Relaxed structures: HfNBr on ZrNCl

In the stack, the two sheets are strained by up to about 3% to share a cell.

The stack (Br14Cl14Hf14N28Zr14), relaxed in r2SCAN+rVV10:
84
Lattice="9.5362 0 0 4.7681 8.2586 0 0 0 30.1257" pbc="T T F"
Cl 2.043 0.393 6.999
Cl 8.174 1.573 6.999
Cl 4.768 2.753 7
Cl 10.899 3.932 7
Cl 7.492 5.112 7
Cl 4.087 6.292 6.999
Cl 10.217 7.473 7
Zr 0 0 8.802
Zr 6.13 1.181 8.803
Zr 2.725 2.359 8.803
Zr 8.856 3.54 8.803
Zr 5.449 4.718 8.803
Zr 11.579 5.9 8.803
Zr 8.174 7.078 8.803
N 4.087 0.786 9.259
N 10.218 1.966 9.26
N 6.812 3.146 9.259
N 3.405 4.326 9.259
N 9.536 5.506 9.259
N 6.13 6.686 9.26
N 12.261 7.866 9.26
N -0.001 0 10.973
N 6.129 1.18 10.974
N 2.726 2.36 10.974
N 8.855 3.54 10.975
N 5.45 4.718 10.974
N 11.579 5.899 10.974
N 8.175 7.079 10.974
Zr 4.087 0.787 11.429
Zr 10.217 1.966 11.429
Zr 6.811 3.146 11.43
Zr 3.406 4.326 11.43
Zr 9.536 5.506 11.431
Zr 6.13 6.686 11.428
Zr 12.261 7.866 11.429
Cl 2.04 0.4 13.221
Cl 8.168 1.569 13.23
Cl 4.77 2.753 13.24
Cl 10.897 3.931 13.239
Cl 7.497 5.117 13.232
Cl 4.091 6.286 13.221
Cl 10.219 7.473 13.237
Br 5.761 0.958 16.591
Br 9.171 2.139 16.6
Br 3.035 3.316 16.593
Br 6.435 4.493 16.598
Br 9.845 5.674 16.592
Br 13.248 6.862 16.61
Br 7.125 8.029 16.609
Hf 7.803 0.563 18.571
Hf 1.672 1.744 18.571
Hf 5.078 2.923 18.57
Hf 8.484 4.103 18.57
Hf 11.89 5.283 18.571
Hf 5.76 6.462 18.572
Hf 9.165 7.642 18.57
N 0.31 0.171 19.003
N 3.716 1.35 19.001
N 7.121 2.53 19.001
N 10.528 3.71 19.001
N 4.397 4.889 19.001
N 7.803 6.068 19.001
N 11.207 7.249 19.002
N 7.802 0.563 20.723
N 1.672 1.744 20.723
N 5.078 2.923 20.724
N 8.484 4.102 20.722
N 11.89 5.283 20.723
N 5.759 6.462 20.723
N 9.164 7.642 20.723
Hf 0.31 0.17 21.154
Hf 3.716 1.35 21.154
Hf 7.121 2.53 21.154
Hf 10.527 3.709 21.154
Hf 4.397 4.889 21.154
Hf 7.803 6.069 21.154
Hf 11.208 7.249 21.154
Br 5.76 0.956 23.127
Br 9.165 2.136 23.127
Br 3.034 3.316 23.127
Br 6.441 4.496 23.128
Br 9.846 5.675 23.126
Br 13.252 6.855 23.127
Br 7.122 8.036 23.127
